Relaxed crystal structures

SrCaSiO4 (Pnma), relaxed in r2SCAN:
{"group": "Pnma", "cell": {"a": 9.624, "b": 7.282, "c": 5.494}, "sites": [["Sr", "4c", 0.3529, 0.25, 0.9857], ["Ca", "4a", 0, 0, 0], ["Si", "4c", 0.1778, 0.25, 0.484], ["O", "4c", 0.12, 0.25, 0.7665], ["O", "4c", 0.3483, 0.25, 0.4694], ["O", "8d", 0.1203, 0.0702, 0.3407]]}
